Relaxed point defects in Be2TeSe (I-42d)

Each is one defect in a periodic cell, named by the atoms that it adds and removes. Nearby atoms may have rearranged, and its site needn't be the most stable one. Unless it was free, the lattice is the bulk crystal's, which may come from another functional.

One Se vacancy (Be24Se11Te12, charge +2), loosely relaxed in r2SCAN+rVV10:
47
Lattice="2.6976 -8.0927 -5.3897 2.6976 8.0927 -5.3897 8.0927 -2.6976 5.3897" pbc="T T T"
Te 5.351 -2.695 -8.107
Be 7.064 -1.484 -7.117
Be 3.707 1.489 -7.11
Be 4.062 -4.235 -6.733
Se 5.396 -5.403 -5.39
Te 8.047 -2.668 -5.372
Te 2.709 2.684 -5.377
Te 8.092 2.661 -5.394
Be 4.19 -6.766 -4.094
Be 11.989 -4.026 -4.094
Be 9.575 -1.312 -4.098
Be 4.213 4.07 -4.072
Be 6.573 -4.081 -4.04
Be 3.9 -1.685 -3.691
Be 6.877 1.681 -3.669
Se 5.445 -8.061 -2.757
Se 10.723 -2.725 -2.757
Te 2.732 -5.405 -2.708
Te 8.097 -5.391 -2.691
Te 2.713 0.034 -2.686
Te 8.086 -0.028 -2.677
Se 5.409 -2.759 -2.636
Se 5.359 2.763 -2.64
Be 9.454 -9.278 -1.362
Be 6.776 -6.913 -1.345
Be 4.024 -3.92 -1.283
Be 9.401 -3.874 -1.332
Be 1.338 -1.511 -1.35
Be 6.735 -1.507 -1.305
Be 4.066 1.497 -1.302
Be 9.447 1.527 -1.331
Be 6.759 3.936 -1.309
Se 8.103 -8.092 -0.011
Te 10.803 -5.388 -0.042
Se 2.697 -2.687 -0.005
Se 8.084 -2.701 0.015
Te 5.421 0.006 -0.006
Se 8.088 2.706 -0.002
Be 9.283 -6.739 1.327
Be 3.944 -1.358 1.315
Be 9.269 -1.359 1.342
Be 6.903 -4.045 1.361
Be 6.909 1.354 1.356
Se 8.097 -5.409 2.686
Te 5.407 -2.694 2.703
Se 8.106 0.002 2.687
Te 8.089 -2.701 5.359

One Se vacancy (Be24Se11Te12, charge +1, atomic moments summing to 0.3 μB), loosely relaxed in r2SCAN+rVV10:
47
Lattice="2.6976 -8.0927 -5.3897 2.6976 8.0927 -5.3897 8.0927 -2.6976 5.3897" pbc="T T T"
Te 5.369 -2.687 -8.098
Be 6.873 -1.306 -6.922
Be 3.915 1.302 -6.908
Be 4.058 -4.212 -6.737
Se 5.396 -5.393 -5.388
Te 2.725 -2.677 -5.412
Te 8.054 -2.659 -5.388
Te 2.721 2.665 -5.387
Te 8.07 2.662 -5.402
Be 4.197 -6.752 -4.071
Be 11.983 -4.034 -4.073
Be 9.585 -1.324 -4.069
Be 4.199 4.055 -4.06
Be 6.586 -4.054 -4.041
Be 4.083 -1.491 -3.876
Be 6.706 1.495 -3.863
Se 5.414 -8.077 -2.726
Te 2.718 -5.408 -2.7
Te 8.093 -5.389 -2.69
Se 5.401 -2.724 -2.667
Se 10.762 -2.709 -2.725
Te 2.716 0.017 -2.692
Te 8.081 -0.018 -2.685
Se 5.373 2.728 -2.672
Te 8.089 5.398 -2.69
Be 9.448 -9.281 -1.359
Be 1.346 -1.507 -1.353
Be 6.758 -6.907 -1.348
Be 4.028 -3.904 -1.32
Be 9.426 -3.881 -1.34
Be 6.743 -1.512 -1.321
Be 4.053 1.507 -1.322
Be 9.449 1.509 -1.343
Be 6.748 3.913 -1.33
Se 8.101 -8.089 -0.008
Se 2.693 -2.694 -0.002
Se 8.087 -2.71 0.013
Te 5.407 0.003 -0.011
Se 8.089 2.697 -0.003
Be 9.297 -6.74 1.336
Be 3.915 -1.351 1.329
Be 9.283 -1.359 1.349
Be 6.886 -4.054 1.356
Be 6.899 1.35 1.353
Se 8.097 -5.405 2.684
Se 8.104 0.004 2.688
Te 8.091 -2.698 5.369

One Se vacancy (Be24Se11Te12, charge -1, atomic moments summing to 0.5 μB), loosely relaxed in r2SCAN+rVV10:
47
Lattice="2.6976 -8.0927 -5.3897 2.6976 8.0927 -5.3897 8.0927 -2.6976 5.3897" pbc="T T T"
Te 5.354 -2.698 -8.097
Se 8.018 -0.009 -8.038
Te 5.393 2.629 -8.049
Be 4.019 -4.193 -6.717
Be 6.484 -1.057 -6.681
Be 4.134 0.961 -6.73
Se 5.382 -5.393 -5.366
Te 2.812 -2.632 -5.365
Te 7.969 -2.61 -5.381
Se 10.799 -0.009 -5.375
Te 2.753 2.633 -5.414
Se 5.4 5.372 -5.386
Te 8.004 2.566 -5.333
Be 4.659 -0.282 -4.737
Be 4.189 -6.75 -4.051
Be 11.98 -4.055 -4.086
Be 6.556 -4.025 -3.965
Be 9.563 -1.349 -4.035
Be 6.456 1.172 -3.951
Be 4.195 4.029 -4.032
Te 2.837 0.017 -2.809
Te 8.076 -5.415 -2.674
Se 10.758 -2.741 -2.736
Te 8.078 5.386 -2.681
Se 5.395 -2.733 -2.623
Te 8.084 -0.047 -2.624
Se 5.381 2.71 -2.647
Be 9.442 -9.288 -1.351
Be 1.443 -1.52 -1.434
Be 9.456 1.478 -1.351
Be 6.721 -6.919 -1.323
Be 9.452 -3.957 -1.317
Be 4.089 -3.942 -1.328
Be 6.73 -1.606 -1.3
Be 4.019 1.516 -1.328
Be 6.695 3.932 -1.322
Te 0.041 -0.027 -0.076
Te 5.373 -0.023 0.011
Se 8.065 2.684 0.001
Se 8.095 -2.755 0.056
Be 9.362 -6.737 1.332
Be 6.855 -4.116 1.356
Be 3.856 -1.354 1.375
Be 9.317 -1.367 1.373
Be 6.867 1.326 1.367
Se 8.114 -5.423 2.685
Se 8.093 -0.012 2.687

One Se vacancy (Be24Se11Te12, charge -3, atomic moments summing to 0.5 μB), loosely relaxed in r2SCAN+rVV10:
47
Lattice="2.6976 -8.0927 -5.3897 2.6976 8.0927 -5.3897 8.0927 -2.6976 5.3897" pbc="T T T"
Te 5.339 -2.758 -8.109
Se 8.045 -0.028 -8.09
Te 5.379 2.661 -8.062
Be 6.466 -1.048 -6.784
Be 4.143 0.949 -6.807
Be 3.975 -4.199 -6.698
Se 5.362 -5.397 -5.357
Te 2.75 -2.663 -5.353
Te 7.971 -2.649 -5.394
Se 10.754 -0.03 -5.363
Be 5.511 0.225 -5.392
Te 2.728 2.607 -5.4
Se 5.381 5.353 -5.361
Te 8.048 2.613 -5.298
Be 4.172 -6.746 -4.035
Be 11.932 -4.096 -4.038
Be 6.541 -4.021 -3.962
Be 9.499 -1.37 -4.027
Be 4.168 3.974 -4.022
Be 6.48 1.263 -3.93
Te 8.053 -5.429 -2.665
Se 10.711 -2.752 -2.742
Te 2.749 -0.035 -2.705
Se 10.791 2.659 -2.664
Te 8.061 5.361 -2.658
Se 5.394 -2.75 -2.598
Te 8.077 -0.022 -2.605
Se 5.365 2.711 -2.597
Be 1.385 -1.484 -1.368
Be 9.408 -9.307 -1.326
Be 6.686 -6.929 -1.313
Be 9.444 -3.969 -1.301
Be 4.098 -3.946 -1.308
Be 6.741 -1.609 -1.313
Be 9.452 1.431 -1.285
Be 3.976 1.479 -1.33
Be 6.654 3.909 -1.264
Te 5.378 -0.043 0.009
Se 8.04 2.657 0.02
Te 10.757 5.356 0.003
Se 8.106 -2.743 0.069
Be 9.338 -6.731 1.315
Be 6.886 -4.103 1.366
Be 3.867 -1.369 1.365
Be 9.335 -1.395 1.42
Be 6.845 1.307 1.387
Se 8.058 -0.036 2.705

One Te vacancy (Be24Se12Te11, charge +2), loosely relaxed in r2SCAN+rVV10:
47
Lattice="2.6976 -8.0927 -5.3897 2.6976 8.0927 -5.3897 8.0927 -2.6976 5.3897" pbc="T T T"
Te 5.415 -2.652 -8.125
Te 5.382 2.649 -8.119
Be 4.039 -4.158 -6.736
Be 6.718 -1.159 -6.718
Be 4.06 1.159 -6.718
Se 5.404 -5.376 -5.425
Te 8.077 -2.683 -5.419
Se 5.387 0.003 -5.365
Se 10.795 -0.002 -5.37
Se 5.406 5.37 -5.364
Be 9.557 -1.363 -4.06
Be 4.178 4.004 -4.053
Be 6.599 -4.011 -4.042
Be 4.186 -1.341 -4.026
Be 6.6 1.351 -4.031
Be 4.504 -6.472 -3.803
Be 11.692 -4.31 -3.802
Se 5.407 -8.111 -2.711
Te 8.089 -5.388 -2.7
Se 5.384 -2.693 -2.7
Se 10.781 -2.686 -2.712
Te 8.102 -0.004 -2.696
Se 5.389 2.699 -2.702
Se 10.795 2.676 -2.693
Te 8.136 5.366 -2.663
Te 2.651 0.028 -2.644
Be 9.183 -8.998 -1.605
Be 1.62 -1.796 -1.586
Be 4.072 -3.915 -1.362
Be 6.747 -1.506 -1.362
Be 6.746 -6.882 -1.343
Be 9.423 -3.882 -1.341
Be 4.077 1.5 -1.339
Be 9.458 1.462 -1.339
Be 6.706 3.905 -1.347
Te 5.402 -5.397 0
Te 10.793 -5.375 -0.016
Se 8.086 -2.695 -0.009
Te 5.4 -0.008 -0.015
Te 10.79 -0.03 -0.011
Se 8.089 2.7 -0.039
Be 9.321 -6.735 1.316
Be 6.927 -4.042 1.325
Be 9.267 -1.365 1.327
Be 3.938 -1.348 1.333
Be 6.875 1.357 1.326
Se 8.103 0.019 2.689

One Te vacancy (Be24Se12Te11, charge -2), relaxed in r2SCAN+rVV10:
47
Lattice="2.6976 -8.0927 -5.3897 2.6976 8.0927 -5.3897 8.0927 -2.6976 5.3897" pbc="T T T"
Be 5.523 -0.219 -10.18
Te 5.439 -2.432 -8.392
Be 4.048 -4.144 -6.91
Be 6.792 -1.124 -6.841
Be 4.083 1.209 -6.819
Be 11.99 -2.022 -5.928
Se 5.422 -5.356 -5.529
Te 8.077 -2.718 -5.494
Se 5.402 -0.009 -5.451
Te 2.748 2.716 -5.49
Se 10.894 -0.137 -5.341
Be 11.748 -3.847 -4.389
Be 4.232 -6.846 -4.266
Be 4.284 4.108 -4.181
Be 6.595 -4.071 -4.111
Be 9.533 -1.347 -4.062
Be 6.597 1.356 -4.113
Be 4.154 -1.311 -4.036
Te 2.808 -5.456 -2.764
Se 5.374 2.698 -2.778
Se 5.522 -8.079 -2.734
Te 8.132 -5.426 -2.749
Se 5.411 -2.725 -2.749
Se 10.731 -2.694 -2.73
Te 2.647 -0.044 -2.664
Te 8.054 -0.012 -2.733
Be 4.037 1.457 -1.459
Be 9.499 1.507 -1.478
Be 6.742 3.848 -1.463
Be 6.876 -6.988 -1.365
Be 9.431 -3.91 -1.364
Be 6.75 -1.54 -1.373
Be 4.083 -3.91 -1.343
Te 5.482 -5.457 -0.056
Te 10.82 -5.411 -0.066
Se 8.045 2.635 -0.113
Se 2.836 -2.685 0.009
Se 8.117 -2.707 -0.025
Te 5.415 -0.024 -0.04
Be 6.988 -4.145 1.347
Be 9.401 -1.326 1.329
Be 6.964 1.278 1.31
Be 9.331 -6.784 1.378
Be 4.01 -1.421 1.375
Se 8.157 -5.436 2.648
Se 8.181 -0.002 2.618
Te 5.56 -2.76 2.772

One Te vacancy (Be24Se12Te11, charge +1, atomic moments summing to 0.3 μB), loosely relaxed in r2SCAN+rVV10:
47
Lattice="2.6976 -8.0927 -5.3897 2.6976 8.0927 -5.3897 8.0927 -2.6976 5.3897" pbc="T T T"
Te 5.412 -2.654 -8.128
Te 5.388 2.654 -8.127
Be 4.045 -4.17 -6.754
Be 6.728 -1.173 -6.728
Be 4.053 1.176 -6.737
Se 5.385 -5.389 -5.419
Te 8.087 -2.698 -5.417
Se 5.385 0.006 -5.376
Se 10.801 -0.008 -5.377
Se 5.388 5.397 -5.373
Be 9.571 -1.353 -4.055
Be 4.189 4.026 -4.051
Be 4.326 -6.636 -3.97
Be 11.868 -4.154 -3.963
Be 6.588 -4.029 -4.045
Be 4.179 -1.34 -4.029
Be 6.598 1.353 -4.039
Se 5.383 -8.109 -2.728
Te 8.092 -5.383 -2.701
Se 5.379 -2.698 -2.699
Se 10.802 -2.691 -2.733
Te 8.101 0.005 -2.691
Se 5.385 2.696 -2.7
Se 10.795 2.706 -2.677
Te 8.138 5.384 -2.653
Te 2.658 0.017 -2.648
Be 9.351 -9.169 -1.427
Be 6.75 -6.898 -1.367
Be 4.048 -3.908 -1.362
Be 9.447 -3.886 -1.354
Be 1.448 -1.614 -1.419
Be 6.748 -1.509 -1.359
Be 6.73 3.892 -1.354
Be 4.06 1.499 -1.338
Be 9.455 1.49 -1.34
Te 5.404 -5.404 -0.015
Te 10.793 -5.39 -0.011
Se 8.094 -2.701 -0.01
Te 5.406 -0.008 -0.011
Te 10.791 -0.019 -0.009
Se 8.098 2.704 -0.018
Be 9.302 -6.733 1.338
Be 6.911 -4.043 1.337
Be 3.929 -1.354 1.345
Be 9.28 -1.36 1.34
Be 6.888 1.349 1.35
Se 8.099 -0.008 2.707

One Te vacancy (Be24Se12Te11, charge -1, atomic moments summing to 0.5 μB), loosely relaxed in r2SCAN+rVV10:
47
Lattice="2.6976 -8.0927 -5.3897 2.6976 8.0927 -5.3897 8.0927 -2.6976 5.3897" pbc="T T T"
Te 5.403 -2.657 -8.15
Se 8.109 -0.03 -8.077
Be 4.06 -4.168 -6.757
Be 4.058 1.181 -6.791
Be 6.732 -1.201 -6.736
Se 5.405 -5.382 -5.419
Te 8.083 -2.728 -5.419
Se 10.815 -0.057 -5.409
Se 5.349 -0.02 -5.364
Te 2.712 2.675 -5.42
Se 5.305 5.493 -5.347
Be 12.252 -3.93 -4.354
Be 4.2 -6.99 -4.286
Be 9.598 -1.381 -4.067
Be 6.591 1.327 -4.06
Be 6.57 -4.05 -4.046
Be 4.094 -1.334 -3.966
Be 4.214 4.053 -4.049
Te 2.724 -5.495 -2.816
Se 10.884 -2.724 -2.828
Te 8.101 -5.398 -2.704
Se 5.353 -2.701 -2.694
Te 8.091 -0.039 -2.716
Se 5.405 2.683 -2.712
Te 2.554 -0.01 -2.53
Be 6.747 -6.918 -1.368
Be 3.945 -3.888 -1.399
Be 9.502 -3.884 -1.414
Be 6.741 -1.523 -1.352
Be 4.035 1.51 -1.379
Be 9.474 1.494 -1.424
Be 6.767 3.855 -1.358
Be 9.445 -9.349 -1.335
Be 1.132 -0.659 -0.358
Te 5.349 -5.397 -0.055
Te 10.78 -5.394 -0.012
Se 8.118 -2.72 -0.033
Te 5.4 -0.004 -0.008
Se 8.148 2.689 -0.033
Be 6.935 -4.144 1.317
Be 6.915 1.348 1.339
Be 9.262 -6.765 1.352
Be 3.92 -1.391 1.383
Be 9.317 -1.37 1.358
Se 8.097 -5.434 2.651
Te 5.476 -2.759 2.712
Se 8.101 -0.035 2.726

One Te vacancy (Be24Se12Te11, charge -3, atomic moments summing to 0.5 μB), loosely relaxed in r2SCAN+rVV10:
47
Lattice="2.6976 -8.0927 -5.3897 2.6976 8.0927 -5.3897 8.0927 -2.6976 5.3897" pbc="T T T"
Te 5.406 -2.585 -8.264
Be 4.096 -4.181 -6.895
Be 6.768 -1.189 -6.834
Be 4.088 1.2 -6.822
Be 11.939 -1.966 -6.069
Se 5.451 -5.371 -5.472
Te 8.104 -2.725 -5.461
Te 2.754 2.699 -5.485
Se 10.844 -0.12 -5.35
Se 5.397 -0.03 -5.442
Be 2.84 -7.95 -5.14
Be 11.97 -3.784 -4.372
Be 4.277 -6.864 -4.199
Be 6.614 -4.074 -4.094
Be 6.601 1.332 -4.108
Be 4.26 4.086 -4.126
Be 9.561 -1.358 -4.044
Be 4.134 -1.319 -4.027
Te 2.795 -5.456 -2.775
Se 5.389 2.663 -2.763
Se 5.5 -8.114 -2.709
Te 8.143 -5.433 -2.733
Se 5.397 -2.728 -2.735
Se 10.774 -2.707 -2.732
Te 2.635 -0.038 -2.652
Te 8.057 -0.021 -2.713
Be 9.497 1.513 -1.457
Be 6.846 -6.998 -1.357
Be 9.463 -3.912 -1.366
Be 6.744 -1.549 -1.363
Be 4.035 1.456 -1.434
Be 6.752 3.833 -1.447
Be 4.031 -3.911 -1.338
Te 5.457 -5.449 -0.06
Te 10.815 -5.438 -0.051
Se 8.101 2.687 -0.098
Se 2.778 -2.7 0.017
Se 8.119 -2.721 -0.026
Te 5.422 -0.023 -0.035
Be 6.964 -4.142 1.341
Be 9.384 -1.317 1.336
Be 7.004 1.313 1.287
Be 9.307 -6.794 1.363
Be 3.967 -1.426 1.354
Se 8.137 -5.439 2.636
Se 8.167 0.012 2.597
Te 5.488 -2.771 2.713

One Be vacancy (Be23Se12Te12, charge -1, atomic moments summing to 0.6 μB), loosely relaxed in r2SCAN+rVV10:
47
Lattice="2.6976 -8.0927 -5.3897 2.6976 8.0927 -5.3897 8.0927 -2.6976 5.3897" pbc="T T T"
Te 5.4 -2.66 -8.097
Te 5.368 2.627 -8.109
Se 8.09 0.003 -8.033
Be 4.117 -4.205 -6.746
Be 6.803 -1.191 -6.741
Be 4.053 1.151 -6.748
Se 5.382 -5.384 -5.413
Te 8.099 -2.726 -5.376
Se 5.398 -0.022 -5.373
Se 10.801 -0.002 -5.365
Te 2.711 2.698 -5.412
Te 2.7 -7.99 -5.314
Be 6.569 -4.099 -4.092
Be 12.006 -4.02 -4.097
Be 4.18 -1.356 -4.032
Be 9.598 -1.365 -4.049
Be 6.59 1.353 -4.046
Be 4.194 4.069 -4.044
Te 8.078 -5.422 -2.689
Se 5.39 -2.716 -2.707
Se 10.774 -2.722 -2.694
Te 2.691 0.013 -2.68
Te 8.096 -0.002 -2.697
Se 5.398 2.708 -2.714
Be 6.741 -6.966 -1.351
Be 4.044 -3.937 -1.38
Be 9.423 -3.915 -1.355
Be 6.72 -1.503 -1.353
Be 9.44 1.509 -1.351
Be 6.748 3.898 -1.358
Be 9.456 -9.295 -1.332
Be 1.327 -1.443 -1.289
Be 4.016 1.576 -1.33
Te 5.405 -5.414 -0.009
Te 10.799 -5.398 -0.021
Se 2.697 -2.699 -0.005
Se 8.082 -2.697 -0.005
Te 5.368 0.002 -0.011
Se 8.082 2.688 -0.004
Be 9.312 -6.754 1.348
Be 6.894 -4.056 1.344
Be 9.291 -1.349 1.347
Be 6.883 1.335 1.344
Be 3.852 -1.31 1.385
Se 8.11 -5.383 2.716
Te 5.412 -2.697 2.693
Se 8.101 0.007 2.685

One interstitial Se atom (Be24Se13Te12, charge -2), loosely relaxed in r2SCAN+rVV10:
49
Lattice="2.6976 -8.0927 -5.3897 2.6976 8.0927 -5.3897 8.0927 -2.6976 5.3897" pbc="T T T"
Te 5.341 -2.85 -8.103
Be 4.322 1.065 -6.924
Be 6.711 -1.282 -6.797
Be 4.026 -4.307 -6.589
Te 3.179 2.565 -5.682
Se 5.515 -5.409 -5.364
Te 2.701 -2.68 -5.353
Te 8.05 -2.658 -5.411
Se 5.469 -0.083 -5.426
Te 2.747 7.917 -5.253
Se 10.717 -0.018 -5.247
Be 4.247 4.008 -4.187
Be 4.31 -6.787 -4.117
Be 6.62 1.326 -4.08
Be 6.652 -4.056 -4.007
Be 11.921 -4.137 -4.026
Be 9.534 -1.369 -3.97
Be 4.174 -1.31 -4.035
Te 2.85 -5.424 -2.834
Te 2.637 0.088 -2.763
Se 5.409 2.73 -2.793
Se 5.423 -8.118 -2.694
Te 8.172 -5.417 -2.693
Se 5.402 -2.686 -2.712
Se 10.817 -2.731 -2.697
Te 8.065 -0.012 -2.676
Se 10.773 2.68 -2.654
Be 6.615 4.143 -1.575
Be 4.03 1.554 -1.469
Be 4.076 -3.901 -1.379
Be 1.378 -1.502 -1.385
Be 6.792 -6.936 -1.348
Be 9.461 -3.877 -1.312
Be 6.726 -1.493 -1.334
Be 9.405 1.341 -1.125
Be 9.327 -9.501 -0.979
Se 7.953 3.154 -0.295
Te 5.336 0.087 -0.132
Te 5.419 -5.411 -0.031
Se 2.772 -2.656 -0.038
Se 8.05 -2.733 0.006
Se 8.672 0.657 0.785
Be 6.843 1.671 0.931
Be 3.939 -1.245 1.269
Be 9.293 -6.731 1.405
Be 6.902 -4.07 1.37
Be 8.952 -1.273 1.564
Te 5.415 -2.571 2.607
Se 7.988 -0.273 3.361

One interstitial Se atom (Be24Se13Te12, charge -1, atomic moments summing to 0.6 μB), loosely relaxed in r2SCAN+rVV10:
49
Lattice="2.6976 -8.0927 -5.3897 2.6976 8.0927 -5.3897 8.0927 -2.6976 5.3897" pbc="T T T"
Te 5.354 -2.798 -8.115
Be 4.257 1.009 -6.906
Be 6.718 -1.259 -6.787
Be 3.997 -4.278 -6.669
Te 3.376 2.82 -5.8
Se 5.46 -5.401 -5.405
Te 8.044 -2.671 -5.399
Se 5.438 -0.083 -5.416
Te 8.065 2.683 -5.414
Se 10.687 0.004 -5.26
Te 2.72 8.005 -5.33
Be 4.303 -6.788 -4.128
Be 4.167 -1.339 -4.052
Be 6.586 1.332 -4.077
Be 4.342 4.116 -4.101
Be 6.612 -4.05 -4.024
Be 11.947 -4.081 -4.041
Be 9.518 -1.357 -3.978
Te 2.834 -5.431 -2.834
Te 2.678 0.087 -2.756
Se 5.409 -8.105 -2.697
Te 8.125 -5.419 -2.707
Se 5.387 -2.682 -2.709
Se 10.776 -2.727 -2.693
Te 8.042 0.001 -2.686
Se 5.415 2.724 -2.747
Se 10.749 2.727 -2.692
Be 6.646 4.042 -1.452
Be 4.061 -3.881 -1.371
Be 1.369 -1.476 -1.39
Be 4.067 1.551 -1.408
Be 6.748 -6.902 -1.343
Be 9.423 -3.913 -1.325
Be 6.714 -1.493 -1.331
Be 9.343 1.494 -1.26
Be 9.271 -9.42 -1.062
Se 7.96 2.997 -0.139
Te 10.773 -5.396 0.021
Se 8.006 -2.777 -0.008
Se 2.803 -2.576 -0.029
Te 5.412 0.085 -0.043
Se 9.05 0.425 0.668
Be 3.969 -1.239 1.319
Be 7.048 1.352 1.251
Be 9.269 -6.735 1.394
Be 6.845 -4.073 1.352
Be 8.916 -1.449 1.576
Te 5.377 -2.64 2.67
Se 7.846 -0.143 3.136

One interstitial Te atom (Be24Se12Te13, charge -2), loosely relaxed in r2SCAN+rVV10:
49
Lattice="2.6976 -8.0927 -5.3897 2.6976 8.0927 -5.3897 8.0927 -2.6976 5.3897" pbc="T T T"
Te 5.397 -2.801 -8.017
Be 4.338 1.041 -6.928
Be 6.757 -1.228 -6.753
Be 4.15 -4.147 -6.356
Te 3.119 2.535 -5.714
Te 8.098 -2.618 -5.379
Se 5.486 -0.045 -5.394
Se 5.632 -5.36 -5.256
Te 2.72 -2.59 -5.259
Se 10.683 0.049 -5.229
Te 2.661 7.879 -5.235
Be 4.261 -6.757 -4.169
Be 6.627 1.369 -4.06
Be 4.201 4.016 -4.147
Be 11.913 -4.231 -4.002
Be 4.207 -1.257 -3.956
Be 6.736 -4.023 -3.933
Be 9.558 -1.334 -3.941
Te 2.816 -5.403 -2.843
Se 5.418 2.781 -2.786
Se 5.405 -8.083 -2.69
Te 8.183 -5.455 -2.658
Se 10.841 -2.754 -2.714
Se 5.413 -2.684 -2.694
Te 8.057 0.023 -2.656
Te 2.644 0.113 -2.73
Se 10.733 2.7 -2.631
Se 10.999 -8.374 -1.56
Be 6.657 4.219 -1.589
Be 4.015 1.627 -1.467
Be 4.059 -3.893 -1.379
Be 9.516 -3.945 -1.371
Be 1.317 -1.473 -1.377
Be 6.73 -1.485 -1.357
Be 6.751 -6.908 -1.331
Be 9.238 1.407 -1.05
Be 9.338 -9.373 -0.951
Se 7.87 3.099 -0.28
Te 5.263 0.057 -0.192
Se 8.098 -2.799 -0.134
Se 2.717 -2.664 -0.051
Te 5.413 -5.362 -0.007
Be 9.56 -1.497 0.887
Be 6.63 1.669 0.901
Te 8.576 0.548 1.105
Be 3.893 -1.248 1.274
Be 9.271 -6.682 1.418
Be 6.939 -4.02 1.371
Te 5.481 -2.476 2.591

One interstitial Te atom (Be24Se12Te13, charge -1, atomic moments summing to 0.5 μB), loosely relaxed in r2SCAN+rVV10:
49
Lattice="2.6976 -8.0927 -5.3897 2.6976 8.0927 -5.3897 8.0927 -2.6976 5.3897" pbc="T T T"
Te 5.378 -0.19 -10.614
Te 5.395 -2.782 -8.007
Be 4.28 1.104 -6.915
Be 6.758 -1.215 -6.739
Be 4.177 -4.123 -6.346
Te 3.028 2.615 -5.688
Te 8.116 -2.639 -5.384
Se 5.46 -0.01 -5.4
Te 2.716 -2.591 -5.281
Se 5.615 -5.37 -5.248
Se 10.69 0.048 -5.242
Be 4.286 -6.767 -4.097
Be 6.622 1.376 -4.058
Be 4.2 4.049 -4.123
Be 11.931 -4.188 -3.979
Be 4.205 -1.253 -3.979
Be 9.557 -1.332 -3.952
Be 6.728 -4.019 -3.939
Te 2.818 -5.385 -2.816
Te 2.64 0.109 -2.755
Se 5.413 2.78 -2.782
Se 5.416 -8.09 -2.676
Te 8.182 -5.461 -2.686
Se 5.409 -2.675 -2.715
Se 10.831 -2.732 -2.714
Se 10.755 2.712 -2.663
Te 8.067 0.028 -2.648
Se 11.018 -8.401 -1.575
Be 6.705 4.159 -1.562
Be 3.996 1.625 -1.477
Be 9.513 -3.956 -1.402
Be 4.067 -3.873 -1.372
Be 1.33 -1.463 -1.376
Be 6.721 -1.492 -1.373
Be 6.758 -6.901 -1.334
Be 9.358 1.469 -1.188
Be 9.3 -9.398 -0.971
Se 8.09 -2.813 -0.168
Te 5.242 0.043 -0.218
Se 7.96 3.015 -0.249
Te 5.413 -5.365 -0.012
Se 2.716 -2.656 -0.04
Be 9.532 -1.532 0.854
Be 6.603 1.633 0.877
Be 6.936 -4.02 1.345
Be 3.897 -1.253 1.284
Te 8.474 0.444 1.333
Be 9.29 -6.691 1.398
Te 5.488 -2.498 2.6

One interstitial Be atom (Be25Se12Te12, charge +1, atomic moments summing to 0.5 μB), loosely relaxed in r2SCAN+rVV10:
49
Lattice="2.6976 -8.0927 -5.3897 2.6976 8.0927 -5.3897 8.0927 -2.6976 5.3897" pbc="T T T"
Te 5.423 -2.715 -8.068
Be 4.168 1.105 -6.816
Be 4.047 -4.223 -6.661
Be 6.815 -1.121 -6.66
Te 2.768 2.654 -5.452
Se 5.41 -5.415 -5.387
Te 2.7 -2.706 -5.393
Te 8.089 -2.697 -5.381
Se 5.416 -0.012 -5.378
Se 10.765 0.013 -5.361
Be 4.264 4.03 -4.075
Be 4.205 -6.742 -4.043
Be 6.586 -4.048 -4.036
Be 11.996 -4 -4.038
Be 4.206 -1.361 -4.04
Be 9.592 -1.345 -4.023
Be 6.616 1.354 -4.04
Se 5.398 -8.09 -2.695
Te 2.719 -5.394 -2.708
Te 8.096 -5.384 -2.684
Se 5.398 -2.7 -2.704
Se 10.802 -2.709 -2.696
Te 2.709 0 -2.691
Te 8.094 -0.005 -2.681
Se 5.395 2.691 -2.716
Se 10.793 2.694 -2.694
Be 4.063 -3.892 -1.353
Be 1.36 -1.517 -1.36
Be 6.748 -1.512 -1.352
Be 4.052 1.507 -1.356
Be 9.457 1.489 -1.366
Be 6.645 3.995 -1.444
Be 6.742 -6.894 -1.342
Be 9.452 -3.889 -1.337
Be 9.34 -9.355 -1.226
Te 5.4 -5.394 -0.006
Se 2.715 -2.694 -0.011
Se 8.094 -2.697 -0.005
Te 0.018 -0.013 -0.012
Te 5.385 -0.012 -0.026
Se 8.07 2.731 -0.01
Be 6.907 -4.055 1.343
Be 9.319 -1.381 1.319
Be 3.895 -1.34 1.346
Be 6.807 1.344 1.334
Be 9.269 1.333 1.338
Be 9.296 -6.746 1.359
Te 5.407 -2.689 2.679
Se 8.076 -0.027 2.704

Se in place of one Be atom (Be23Se13Te12, charge +1, atomic moments summing to 0.6 μB), loosely relaxed in r2SCAN+rVV10:
48
Lattice="2.6976 -8.0927 -5.3897 2.6976 8.0927 -5.3897 8.0927 -2.6976 5.3897" pbc="T T T"
Te 5.402 -2.632 -8.13
Te 5.289 2.753 -7.98
Se 8.25 -0.299 -7.779
Be 3.968 -4.074 -6.854
Be 4.02 1.143 -6.703
Be 6.683 -1.283 -6.597
Se 5.53 -5.075 -5.667
Te 8.133 -2.73 -5.339
Se 5.371 -0.008 -5.349
Se 10.816 0.005 -5.343
Se 4.552 -7.005 -4.303
Be 4.197 4.055 -4.057
Be 6.59 -3.996 -4.003
Be 11.912 -4.043 -4.002
Be 4.157 -1.337 -4.023
Be 9.599 -1.337 -4.011
Be 6.612 1.346 -4.047
Te 8.048 -5.415 -2.696
Se 5.361 -2.68 -2.691
Se 10.753 -2.705 -2.67
Te 2.674 0.035 -2.677
Te 8.091 0.004 -2.682
Se 5.432 2.719 -2.747
Se 10.784 2.687 -2.706
Be 9.4 -9.189 -1.391
Be 1.36 -1.53 -1.386
Be 4.087 1.558 -1.423
Be 6.751 3.885 -1.354
Be 6.783 -6.904 -1.269
Be 4.057 -3.879 -1.325
Be 9.383 -3.89 -1.335
Be 6.712 -1.481 -1.343
Be 9.441 1.497 -1.343
Te 10.622 5.324 -0.148
Te 5.395 -5.406 -0.011
Te 10.764 -5.374 -0.01
Se 2.693 -2.674 0.015
Se 8.064 -2.673 -0.006
Te 5.34 0.019 -0.001
Te 10.785 -0.004 0.002
Se 8.082 2.697 -0.004
Be 9.295 -6.727 1.348
Be 6.921 -4.064 1.323
Be 9.265 -1.342 1.344
Be 6.852 1.362 1.322
Be 3.939 -1.408 1.383
Te 5.463 -2.742 2.704
Se 8.059 0.037 2.655
